Relaxed structures from a DFT study of an O vacancy near the interface of Al2O3 on Al0.25Ga0.75N(0001)

They can include metastable forms and reference structures, such as a clean host or a free molecule. Learned potentials proposed many of the starting structures, and made any amorphous part.

A reaction's end (Al71Ga56H5N75O78, charge +1), relaxed in r2SCAN:
285
Lattice="11.4785 0 0 -0.4415 11.47 0 -0.3357 -0.4538 23.5157" pbc="T T T"
N 3.478 0.873 0.02
N 5.559 3.169 0.027
N 0.784 10.08 0.047
N 2.515 3.987 0.113
N 10.935 4.792 0.114
N 7.823 5.486 0.063
N 0.343 1.676 0.194
N 8.709 2.394 0.157
N 4.692 6.275 0.21
N 6.899 8.581 0.19
N 6.524 0.155 0.316
N 1.722 7.071 0.28
N 10.021 7.841 0.324
N 3.93 9.319 0.269
N 9.106 10.906 0.315
Al 5.165 1.448 0.733
Ga 2.165 2.172 0.73
Ga 7.334 3.711 0.696
Ga 10.463 3.001 0.755
Ga 4.303 4.451 0.774
Ga 1.208 5.244 0.808
Ga 9.554 5.993 0.814
Ga 6.52 6.752 0.79
Ga 2.546 10.612 0.771
Ga 10.943 11.332 0.804
Al 8.275 0.709 0.878
Al 3.471 7.559 0.858
Ga 0.34 8.341 0.851
Ga 8.647 9.085 0.904
Al 5.651 9.829 0.87
N 5.162 1.387 2.67
N 2.144 2.161 2.699
N 10.507 2.963 2.703
N 7.385 3.719 2.686
N 4.305 4.48 2.727
N 6.511 6.789 2.739
N 3.388 7.549 2.739
N 2.54 10.661 2.723
N 10.94 11.364 2.744
N 8.233 0.674 2.754
N 1.231 5.295 2.757
N 9.601 6.006 2.762
N 0.384 8.298 2.789
N 8.713 9.084 2.816
N 5.65 9.885 2.751
Al 6.495 0.177 3.341
Al 3.435 0.925 3.339
Ga 5.628 3.186 3.326
Ga 2.538 3.968 3.349
Ga 0.357 1.691 3.355
Ga 8.726 2.468 3.352
Ga 10.942 4.739 3.381
Ga 7.822 5.494 3.361
Ga 4.742 6.273 3.359
Al 1.673 7.036 3.378
Ga 10.06 7.799 3.382
Ga 6.942 8.571 3.409
Ga 3.859 9.355 3.352
Ga 0.797 10.107 3.398
Ga 9.156 10.884 3.392
N 6.519 0.174 5.239
N 3.405 0.891 5.255
N 0.313 1.717 5.313
N 8.783 2.472 5.309
N 5.643 3.209 5.281
N 2.543 3.97 5.3
N 10.928 4.699 5.339
N 7.81 5.537 5.312
N 4.793 6.306 5.314
N 1.664 7.027 5.274
N 10.035 7.831 5.331
N 3.837 9.379 5.3
N 0.826 10.119 5.341
N 9.173 10.834 5.341
N 6.988 8.554 5.357
Ga 8.285 0.676 5.918
Ga 5.177 1.425 5.902
Ga 2.1 2.187 5.947
Al 10.504 2.953 5.946
Ga 7.415 3.727 5.917
Ga 4.319 4.499 5.897
Ga 9.607 6.018 5.917
Al 6.53 6.798 5.909
Ga 3.427 7.573 5.919
Ga 0.35 8.318 5.935
Al 8.736 9.08 5.924
Ga 5.631 9.862 5.91
Al 2.552 10.625 5.923
Ga 11.391 -0.088 5.956
Ga 1.222 5.248 5.952
N 4.278 4.49 7.841
N 6.541 6.8 7.797
N 8.764 9.095 7.819
N 2.578 10.602 7.822
N -0.045 -0.054 7.914
N 8.294 0.704 7.875
N 5.173 1.446 7.854
N 2.071 2.226 7.93
N 10.504 2.901 7.86
N 7.447 3.696 7.871
N 1.26 5.22 7.929
N 9.628 6.005 7.859
N 3.439 7.616 7.873
N 0.362 8.308 7.884
N 5.591 9.871 7.858
Ga 5.641 3.236 8.446
Ga 4.767 6.294 8.417
Ga 6.971 8.613 8.424
Ga 6.514 0.187 8.49
Ga 3.412 0.914 8.501
Al 0.34 1.687 8.531
Al 8.753 2.444 8.461
Al 2.581 3.971 8.488
Ga 10.919 4.717 8.504
Ga 7.851 5.519 8.462
Ga 1.689 7.042 8.514
Ga 10.07 7.788 8.49
Al 3.865 9.372 8.469
Ga 0.821 10.089 8.528
Ga 9.204 10.886 8.483
N 8.78 2.461 10.349
N 4.783 6.275 10.34
N 6.48 0.199 10.45
N 5.627 3.276 10.391
N 2.664 3.986 10.412
N 7.831 5.537 10.414
N 10.081 7.758 10.435
N 6.956 8.694 10.357
N 3.871 9.408 10.37
N 9.231 10.893 10.428
N 3.399 0.882 10.477
N 0.321 1.689 10.486
N 10.888 4.694 10.482
N 1.71 7.015 10.496
N 0.872 10.042 10.495
Ga 7.43 3.722 10.931
Ga 1.238 5.196 10.931
Ga 6.522 6.866 10.941
Ga 5.158 1.509 11.016
Ga 2.115 2.214 11.021
Al 10.459 2.925 11.027
Al 4.402 4.563 11.001
Ga 3.512 7.594 10.979
Ga 8.768 9.112 10.952
Al 5.617 9.903 10.972
Ga 8.292 0.675 11.067
Ga 0.356 8.252 11.135
Al 2.574 10.594 11.112
Ga -0.041 -0.178 11.154
Ga 9.558 6.017 11.154
H 8.293 0.667 12.601
O 6.625 7.345 12.708
O 5.386 9.9 12.716
O 4.819 2.027 12.848
O 7.404 3.445 12.793
O 4.752 4.765 12.772
O 1.101 4.966 12.781
O 3.903 7.483 12.784
O 9.101 8.985 12.774
O 10.425 2.955 12.859
O 2.631 10.793 12.918
O 1.946 2.365 12.97
O 9.02 6.14 13.002
O 0.238 7.874 13.03
O -0.211 10.765 12.958
Al 8.169 7.711 13.518
Al 0.586 3.419 13.567
Al 5.738 3.414 13.638
Al 5.365 8.286 13.686
Al 8.805 2.9 13.809
Al 4.009 6.048 13.819
Al 0.861 6.401 13.84
Al 4.22 10.705 13.815
Al 10.597 9.241 13.877
Al 3.405 2.118 13.966
Al 1.16 11.152 14.183
O 8.704 1.313 14.629
O 2.436 6.19 14.68
O 6.991 8.563 14.743
O 5.536 0.411 14.816
O -0.348 5.592 14.781
Al 9.331 5.816 14.755
O 4.185 3.494 14.86
O 5.163 6.757 14.919
O 4.299 9.296 14.854
O 3.084 0.699 15.022
O 9.521 7.653 15.006
O 9.46 10.215 15.03
O 0.443 0.759 15.083
O 6.796 2.941 15.097
O 9.272 3.992 15.138
O 0.706 9.624 15.06
Al 10.161 0.443 15.249
O 0.666 3.293 15.318
Al 7.054 1.07 15.435
O 7.575 5.808 15.578
Al 8.053 9.521 15.843
Al 6.556 7.242 16.021
Al 10.922 4.432 16.112
Al 7.418 4.152 16.274
Al 4.471 0.735 16.36
Al 2.455 6.678 16.428
O 7.304 11.006 16.404
Al 3.971 8.828 16.493
Al 0.536 1.884 16.553
Al 4.224 3.901 16.598
O 0.809 7.197 16.736
Al 0.665 8.926 16.654
O 10.282 1.284 16.779
Al 9.638 7.506 16.947
O 6.116 1.289 17.037
O 9.839 5.731 16.954
O 7.96 8.143 16.996
O 3.778 2.272 17.157
O 5.843 4.417 17.248
O 5.395 7.972 17.237
O 3.072 5.149 17.258
O 10.509 9.028 17.308
O 3.809 10.58 17.3
O -0.222 3.414 17.54
O 8.485 3.715 17.669
H 2.419 10.173 17.693
Al 7.167 0.264 17.924
O 1.462 1.302 17.992
Al 9.578 2.365 17.972
O 1.539 9.839 18.125
Al 9.061 5.259 18.599
O 8.451 1.123 18.667
Al 3.293 2.225 18.859
O 9.71 7.202 18.939
Al 5.038 7.571 18.911
Al 1.455 -0.052 19.123
Al 5.847 4.548 19.087
Al 10.175 9.209 19.05
O 5.873 10.699 19.076
O 2.088 3.555 19.217
Al 2.879 5.194 19.211
Al 0.255 3.369 19.334
O 4.592 5.909 19.264
O 1.615 6.492 19.343
O 3.68 8.724 19.256
O 8.611 10.074 19.251
Al 4.103 10.558 19.279
O -0.663 10.912 19.259
O 3.369 0.477 19.44
O 10.538 2.062 19.482
O 4.78 3.166 19.548
O 10.617 4.856 19.51
Al 9.808 0.395 19.589
O 7.5 5.131 19.567
Al 1.947 8.257 19.554
Al -0.219 6.588 19.718
Al 7.056 9.592 19.744
O 6.436 8.005 19.826
O 0.172 8.475 19.87
O 1.596 -0.382 21.005
O 6.696 1.981 21.222
O 0.52 3.525 21.212
O 3.018 5.023 21.16
O 3.969 10.504 21.202
O 9.271 0.529 21.31
O 3.372 2.173 21.401
Al 5.211 2.836 21.444
O 5.765 4.676 21.396
O 2.032 8.528 21.356
O 8.911 3.768 21.467
Al 7.563 5.04 21.531
O 10.811 6.305 21.469
O 10.004 9.171 21.55
O 7.199 9.662 21.51
Al 3.167 0.356 21.584
O 7.99 6.833 21.601
O 4.784 7.536 21.604
Al 0.467 9.498 21.624
Al 2.213 3.541 21.748
Al 10.572 4.464 21.722
Al 8.312 2.036 21.785
Al 6.588 7.975 21.77
Al 4.43 5.794 21.865
Al 3.646 8.894 21.933
Al 9.594 7.449 22.021
Al 8.725 10.38 22.014
H -0.004 1.206 22.688
H 6.221 -0.321 22.807
H 1.355 6.638 22.775

A reaction's end (Al71Ga56H5N75O78, charge +1), relaxed in r2SCAN:
285
Lattice="11.4785 0 0 -0.4415 11.47 0 -0.3357 -0.4538 23.5157" pbc="T T T"
N 3.474 0.873 0.02
N 5.556 3.168 0.038
N 2.506 3.982 0.133
N 10.93 4.785 0.141
N 7.821 5.487 0.074
N 0.776 10.077 0.067
N 0.337 1.672 0.205
N 8.704 2.396 0.172
N 4.69 6.271 0.212
N 6.898 8.584 0.202
N 6.518 0.157 0.328
N 1.715 7.068 0.289
N 10.016 7.837 0.346
N 3.926 9.32 0.269
N 9.094 10.913 0.334
Al 5.156 1.446 0.732
Ga 2.163 2.162 0.731
Ga 7.327 3.712 0.699
Ga 10.459 2.993 0.768
Ga 4.3 4.451 0.775
Ga 1.206 5.243 0.821
Ga 9.547 5.993 0.827
Ga 6.515 6.755 0.788
Ga 2.545 10.612 0.766
Ga 10.934 11.329 0.811
Al 8.265 0.711 0.89
Al 3.469 7.561 0.852
Ga 0.336 8.34 0.862
Ga 8.641 9.088 0.913
Al 5.644 9.83 0.87
N 5.155 1.386 2.677
N 2.138 2.158 2.707
N 10.502 2.96 2.718
N 7.381 3.718 2.694
N 4.299 4.479 2.733
N 6.506 6.789 2.744
N 3.382 7.549 2.74
N 2.534 10.661 2.727
N 8.227 0.675 2.768
N 1.225 5.294 2.77
N 9.597 6.005 2.776
N 0.379 8.297 2.801
N 8.709 9.084 2.828
N 5.644 9.885 2.757
N 10.934 11.363 2.755
Al 6.488 0.177 3.341
Al 3.429 0.923 3.339
Ga 5.623 3.184 3.323
Ga 2.533 3.964 3.348
Ga 3.852 9.355 3.347
Ga 0.353 1.687 3.36
Ga 8.721 2.467 3.357
Ga 10.937 4.737 3.386
Ga 7.816 5.494 3.361
Ga 4.735 6.273 3.353
Al 1.669 7.036 3.38
Ga 10.055 7.8 3.387
Ga 6.936 8.572 3.408
Ga 0.793 10.107 3.399
Ga 9.151 10.885 3.396
N 6.516 0.174 5.242
N 3.398 0.89 5.26
N 0.308 1.714 5.322
N 8.78 2.469 5.318
N 5.639 3.209 5.282
N 2.535 3.968 5.304
N 10.922 4.697 5.348
N 7.807 5.536 5.314
N 4.785 6.307 5.312
N 1.657 7.029 5.28
N 10.032 7.832 5.341
N 3.829 9.38 5.3
N 0.82 10.12 5.348
N 6.984 8.555 5.363
N 9.169 10.833 5.35
Ga 8.282 0.673 5.918
Ga 5.171 1.425 5.895
Ga 2.093 2.185 5.947
Al 10.501 2.949 5.95
Ga 7.412 3.725 5.91
Ga 4.313 4.498 5.886
Ga 1.217 5.249 5.949
Ga 9.603 6.018 5.915
Al 6.523 6.795 5.898
Ga 3.421 7.575 5.912
Ga 0.345 8.322 5.938
Al 8.733 9.081 5.927
Ga 5.623 9.863 5.901
Al 2.545 10.626 5.923
Ga 11.386 -0.09 5.96
N 5.168 1.445 7.848
N 4.269 4.488 7.831
N 6.531 6.793 7.785
N 8.762 9.096 7.831
N 2.569 10.605 7.828
N -0.049 -0.057 7.925
N 8.294 0.698 7.881
N 2.062 2.224 7.936
N 10.504 2.897 7.869
N 7.447 3.694 7.867
N 1.253 5.224 7.931
N 9.626 6.008 7.862
N 3.429 7.62 7.87
N 0.357 8.317 7.895
N 5.581 9.873 7.851
Ga 5.637 3.237 8.425
Ga 7.847 5.518 8.447
Ga 4.754 6.293 8.395
Ga 6.958 8.607 8.393
Ga 6.51 0.188 8.479
Ga 3.409 0.918 8.496
Al 0.336 1.679 8.542
Al 8.751 2.44 8.455
Al 2.572 3.972 8.476
Ga 10.914 4.715 8.5
Ga 1.68 7.046 8.509
Ga 10.07 7.786 8.492
Al 3.857 9.374 8.462
Ga 0.817 10.096 8.54
Ga 9.206 10.888 8.495
N 8.778 2.453 10.343
N 4.761 6.275 10.316
N 6.935 8.679 10.322
N 6.476 0.198 10.439
N 5.627 3.281 10.368
N 2.652 3.989 10.398
N 7.826 5.54 10.4
N 3.864 9.414 10.364
N 3.4 0.892 10.474
N 0.316 1.667 10.512
N 10.882 4.69 10.48
N 1.693 7.024 10.501
N 10.083 7.758 10.452
N 0.876 10.05 10.528
N 9.241 10.885 10.46
Ga 7.43 3.722 10.904
Ga 1.231 5.201 10.917
Ga 6.498 6.855 10.906
Ga 8.729 9.095 10.899
Al 5.618 9.896 10.941
Ga 5.161 1.522 10.998
Ga 2.112 2.221 11.015
Al 10.453 2.92 11.024
Al 4.392 4.562 10.968
Ga 3.502 7.598 10.963
Ga 8.283 0.675 11.069
Ga 0.358 8.262 11.147
Al 2.586 10.61 11.121
Ga -0.029 -0.203 11.216
Ga 9.548 6.008 11.152
H 8.256 0.67 12.603
O 4.738 4.759 12.732
O 6.546 7.3 12.678
O 8.937 8.949 12.732
O 5.433 9.888 12.685
O 4.832 2.059 12.832
O 10.423 2.969 12.849
O 7.418 3.462 12.761
O 1.097 5.004 12.773
O 3.844 7.489 12.773
O 2.681 10.843 12.925
O 1.95 2.422 12.954
O 9.009 6.123 13.007
O 0.209 7.918 13.098
O -0.143 10.608 13.095
Al 8.06 7.635 13.505
Al 5.77 3.443 13.616
Al 0.573 3.451 13.553
Al 5.317 8.275 13.695
Al 4.323 10.784 13.738
Al 8.8 2.916 13.809
Al 4.005 6.035 13.778
Al 0.851 6.418 13.844
Al 10.365 9.142 13.773
Al 3.418 2.212 13.936
Al 1.315 11.137 14.298
O 8.764 1.311 14.605
O 2.436 6.209 14.672
O 6.955 8.542 14.726
O 5.605 0.462 14.779
O -0.317 5.577 14.796
Al 9.35 5.832 14.78
O 4.262 9.365 14.783
O 4.229 3.561 14.858
O 5.141 6.746 14.861
O 9.546 7.678 14.949
O 3.148 0.832 15.006
O 9.474 10.181 15.025
O 6.859 2.972 15.054
O 9.292 4 15.129
O 0.503 0.627 15.177
Al 10.194 0.415 15.265
O 0.638 3.231 15.291
Al 7.119 1.095 15.419
O 7.578 5.824 15.541
O 1.621 9.805 15.573
Al 8.006 9.52 15.821
Al 6.492 7.218 16.037
Al 10.899 4.385 16.102
Al 3.339 9.474 16.212
Al 4.537 0.883 16.337
Al 7.428 4.174 16.276
Al 2.407 6.55 16.404
O 7.323 11.033 16.38
Al 0.564 1.853 16.584
Al 4.263 3.949 16.61
O 0.884 7.304 16.702
O 10.292 1.297 16.769
H 3.2 7.965 16.806
O 9.846 5.76 16.904
Al 0.726 9.027 16.901
O 6.195 1.385 16.999
Al 9.637 7.54 16.952
O 7.98 8.172 16.962
O 3.799 2.341 17.169
O 5.87 4.427 17.26
O 3.087 5.17 17.265
O 5.41 7.702 17.273
O 10.515 9.064 17.315
O 3.866 10.795 17.25
O -0.186 3.408 17.534
O 8.52 3.737 17.65
Al 7.156 0.28 17.908
O 1.497 1.276 18.009
Al 9.579 2.363 17.977
O 1.563 9.7 18.348
Al 9.069 5.288 18.591
O 8.461 1.113 18.658
Al 3.274 2.223 18.863
O 9.709 7.196 18.903
Al 5.053 7.553 18.909
O 5.849 10.713 19.041
Al 1.512 -0.133 19.113
Al 5.844 4.558 19.114
Al 10.167 9.223 19.087
O 2.084 3.576 19.218
Al 4.049 10.532 19.173
Al 0.253 3.383 19.342
Al 2.865 5.217 19.284
O 4.573 5.891 19.34
O 1.608 6.53 19.326
O 3.706 8.7 19.265
O 8.602 10.075 19.291
O -0.657 10.921 19.256
O 3.374 0.49 19.476
O 10.535 2.076 19.48
O 10.628 4.872 19.48
Al 9.817 0.4 19.604
O 4.782 3.16 19.559
O 7.511 5.128 19.573
Al 1.929 8.325 19.569
Al -0.226 6.594 19.748
Al 7.02 9.624 19.762
O 6.431 8.026 19.864
O 0.1 8.436 19.971
O 1.587 -0.395 21.025
O 6.698 1.98 21.234
O 0.511 3.533 21.222
O 2.986 5.031 21.198
O 3.967 10.499 21.192
O 9.277 0.542 21.323
O 3.366 2.182 21.419
Al 5.207 2.828 21.442
O 5.768 4.668 21.406
O 2.022 8.529 21.377
O 8.911 3.767 21.48
Al 7.564 5.045 21.535
O 10.773 6.279 21.485
O 7.164 9.7 21.534
Al 3.174 0.346 21.555
O 7.98 6.84 21.616
O 4.783 7.534 21.635
O 9.967 9.182 21.6
Al 0.455 9.494 21.645
Al 8.309 2.039 21.798
Al 2.203 3.534 21.772
Al 10.564 4.455 21.76
Al 6.578 7.992 21.77
Al 4.431 5.796 21.856
Al 3.647 8.901 21.917
Al 9.581 7.453 22.043
Al 8.7 10.394 22.03
H -0.011 1.197 22.699
H 6.215 -0.324 22.817
H 1.351 6.636 22.784

A reaction's end (Al71Ga56H5N75O78, charge +1), relaxed in r2SCAN:
285
Lattice="11.4785 0 0 -0.4415 11.47 0 -0.3357 -0.4538 23.5157" pbc="T T T"
N 3.48 0.878 0.019
N 5.558 3.173 0.039
N 2.509 3.988 0.122
N 10.93 4.786 0.136
N 7.822 5.493 0.072
N 0.78 10.08 0.068
N 0.34 1.675 0.207
N 8.704 2.401 0.176
N 4.69 6.277 0.21
N 6.896 8.585 0.212
N 6.519 0.162 0.337
N 1.715 7.072 0.287
N 3.931 9.32 0.263
N 10.016 7.839 0.351
N 9.101 10.921 0.358
Al 5.158 1.452 0.735
Ga 2.168 2.167 0.727
Ga 7.327 3.718 0.701
Ga 10.461 2.996 0.769
Ga 4.3 4.453 0.773
Ga 1.206 5.245 0.815
Ga 9.549 5.993 0.827
Ga 6.515 6.754 0.794
Ga 2.55 10.617 0.764
Ga 10.944 11.333 0.821
Al 8.265 0.718 0.901
Al 3.468 7.565 0.852
Ga 0.338 8.344 0.863
Ga 8.645 9.092 0.922
Al 5.643 9.836 0.876
N 5.158 1.389 2.68
N 2.141 2.161 2.704
N 10.505 2.962 2.718
N 7.383 3.722 2.696
N 4.3 4.482 2.731
N 6.507 6.791 2.747
N 3.384 7.553 2.739
N 2.538 10.663 2.725
N 8.227 0.68 2.776
N 1.227 5.296 2.766
N 9.599 6.006 2.777
N 0.381 8.3 2.802
N 8.71 9.086 2.835
N 5.645 9.888 2.761
N 10.939 11.365 2.762
Al 6.489 0.18 3.347
Al 3.431 0.926 3.34
Ga 5.624 3.188 3.324
Ga 2.535 3.967 3.347
Ga 0.357 1.692 3.362
Ga 8.723 2.472 3.361
Ga 10.94 4.739 3.386
Ga 7.818 5.496 3.364
Ga 4.736 6.276 3.355
Al 1.67 7.038 3.379
Ga 10.058 7.801 3.389
Ga 6.936 8.574 3.413
Ga 3.854 9.358 3.35
Ga 0.799 10.108 3.402
Ga 9.153 10.888 3.4
N 6.517 0.175 5.247
N 3.401 0.891 5.26
N 0.312 1.716 5.322
N 8.783 2.471 5.321
N 5.641 3.21 5.283
N 2.539 3.969 5.302
N 10.926 4.698 5.348
N 7.809 5.538 5.316
N 4.787 6.308 5.313
N 1.66 7.03 5.278
N 10.034 7.833 5.342
N 3.832 9.381 5.303
N 0.824 10.121 5.349
N 6.985 8.556 5.366
N 9.171 10.834 5.354
Ga 8.284 0.674 5.922
Ga 5.173 1.426 5.899
Ga 2.096 2.186 5.948
Ga 7.413 3.726 5.913
Ga 4.315 4.499 5.887
Ga 1.221 5.25 5.949
Ga 9.606 6.018 5.916
Al 6.525 6.797 5.9
Ga 3.423 7.576 5.913
Ga 0.348 8.323 5.937
Al 8.735 9.082 5.929
Ga 5.625 9.864 5.907
Al 2.549 10.627 5.926
Ga 11.39 -0.088 5.96
Al 10.504 2.951 5.951
N 4.273 4.488 7.832
N 6.534 6.793 7.786
N 8.763 9.095 7.832
N 2.573 10.605 7.831
N -0.046 -0.057 7.924
N 8.295 0.699 7.884
N 5.17 1.445 7.852
N 2.066 2.225 7.936
N 10.508 2.897 7.868
N 7.449 3.693 7.867
N 1.258 5.224 7.929
N 9.629 6.006 7.863
N 3.432 7.62 7.87
N 0.361 8.316 7.892
N 5.584 9.872 7.858
Ga 5.64 3.236 8.43
Ga 7.848 5.517 8.447
Ga 4.756 6.293 8.397
Ga 6.96 8.605 8.398
Ga 6.511 0.188 8.486
Ga 3.411 0.918 8.502
Al 0.34 1.679 8.541
Al 8.755 2.441 8.456
Al 2.577 3.972 8.477
Ga 10.921 4.714 8.5
Ga 1.684 7.047 8.508
Ga 10.075 7.785 8.489
Al 3.859 9.373 8.468
Ga 0.82 10.095 8.54
Ga 9.209 10.889 8.493
N 8.784 2.455 10.343
N 4.763 6.275 10.316
N 6.938 8.672 10.33
N 6.476 0.196 10.45
N 5.63 3.279 10.372
N 2.658 3.989 10.396
N 7.829 5.538 10.398
N 10.088 7.757 10.448
N 3.866 9.408 10.372
N 3.399 0.891 10.48
N 0.319 1.666 10.507
N 10.893 4.689 10.481
N 1.699 7.026 10.494
N 0.879 10.048 10.522
N 9.242 10.884 10.455
Ga 7.433 3.72 10.907
Ga 1.242 5.205 10.92
Ga 6.498 6.848 10.91
Ga 8.736 9.094 10.891
Al 5.619 9.891 10.946
Ga 5.157 1.522 11.01
Ga 2.111 2.224 11.022
Al 10.462 2.919 11.024
Al 4.396 4.562 10.973
Ga 3.503 7.59 10.973
Ga 8.289 0.676 11.063
Ga 9.557 6.002 11.137
Ga 0.364 8.26 11.144
Al 2.586 10.607 11.124
Ga -0.026 -0.202 11.212
H 8.277 0.681 12.597
O 4.749 4.773 12.732
O 6.542 7.279 12.694
O 8.945 8.947 12.726
O 5.428 9.858 12.69
O 4.816 2.077 12.836
O 10.428 2.974 12.848
O 7.42 3.453 12.764
O 1.141 5.027 12.773
O 3.837 7.451 12.788
O 2.681 10.828 12.927
O 1.936 2.442 12.95
O 9.007 6.107 12.988
O 0.213 7.914 13.094
O -0.148 10.616 13.071
Al 8.084 7.62 13.475
Al 5.764 3.446 13.61
Al 0.57 3.492 13.566
Al 5.291 8.253 13.68
Al 8.807 2.881 13.793
Al 3.947 5.991 13.813
Al 10.39 9.141 13.756
Al 4.304 10.735 13.754
Al 3.398 2.235 13.94
Al 0.854 6.426 13.873
Al 1.306 11.147 14.296
O 8.745 1.28 14.603
O -0.337 5.499 14.727
O 2.408 6.217 14.721
O 6.972 8.479 14.743
O 5.58 0.433 14.762
O 4.188 3.616 14.843
Al 9.35 5.787 14.755
O 4.28 9.325 14.801
O 5.098 6.716 14.903
O 9.568 7.647 14.932
O 3.123 0.856 15.003
O 6.821 2.932 15.048
O 9.487 10.164 15.005
O 9.279 3.947 15.132
O 0.482 0.641 15.15
Al 10.188 0.401 15.259
O 0.657 3.224 15.302
Al 7.093 1.057 15.397
O 7.581 5.745 15.476
O 1.574 9.826 15.532
Al 8.055 9.478 15.813
Al 6.511 7.087 15.888
Al 10.909 4.363 16.093
Al 3.301 9.273 16.234
Al 4.504 0.833 16.324
Al 7.427 4.111 16.261
O 7.316 10.972 16.367
Al 2.427 6.757 16.46
Al 0.558 1.838 16.572
Al 4.213 3.978 16.6
O 0.711 7.279 16.655
O 10.283 1.273 16.769
O 9.835 5.717 16.865
Al 9.815 7.516 16.911
Al 0.764 9.032 16.892
O 6.18 1.338 16.98
O 8.091 8.134 16.964
O 3.801 2.343 17.149
O 5.857 4.438 17.227
O 3.841 10.725 17.216
O 3.066 5.224 17.27
O 10.538 9.123 17.311
O 5.801 7.635 17.441
O -0.212 3.387 17.533
O 8.496 3.716 17.659
H 6.731 7.973 17.679
Al 7.159 0.253 17.883
O 1.484 1.278 18.007
Al 9.575 2.35 17.97
O 1.546 9.724 18.386
O 8.452 1.093 18.647
Al 9.076 5.286 18.566
Al 3.276 2.227 18.843
O 9.75 7.181 18.859
Al 5.026 7.544 19.044
O 5.828 10.718 19.03
Al 1.494 -0.12 19.125
Al 5.852 4.544 19.081
Al 10.163 9.237 19.067
Al 4.016 10.54 19.107
O 2.08 3.574 19.205
Al 2.847 5.225 19.229
Al 0.246 3.374 19.335
O 4.578 5.879 19.317
O 1.596 6.544 19.318
O 3.713 8.702 19.26
O 8.585 10.071 19.317
O -0.672 10.931 19.285
O 3.373 0.501 19.462
O 10.514 2.078 19.488
O 4.792 3.158 19.544
O 10.627 4.867 19.475
Al 9.803 0.405 19.616
O 7.506 5.15 19.553
Al 1.914 8.337 19.558
Al -0.226 6.594 19.749
Al 6.998 9.711 19.845
O 6.445 8.09 19.885
O 0.082 8.444 19.986
O 1.588 -0.379 21.034
O 6.697 1.98 21.232
O 0.51 3.531 21.215
O 2.986 5.039 21.175
O 3.966 10.502 21.185
O 9.266 0.548 21.334
O 3.374 2.189 21.415
Al 5.207 2.831 21.43
O 5.767 4.673 21.403
O 2.023 8.536 21.366
Al 3.182 0.351 21.55
O 8.903 3.775 21.476
Al 7.56 5.054 21.53
O 10.764 6.278 21.483
O 7.978 6.853 21.613
O 4.783 7.531 21.597
O 9.962 9.188 21.626
Al 0.452 9.502 21.64
O 7.154 9.732 21.596
Al 8.304 2.047 21.805
Al 2.206 3.541 21.757
Al 10.562 4.453 21.752
Al 6.586 8.006 21.799
Al 4.424 5.789 21.86
Al 3.644 8.911 21.913
Al 9.584 7.459 22.049
Al 8.714 10.407 22.059
H -0.006 1.196 22.701
H 6.219 -0.319 22.827
H 1.351 6.642 22.782
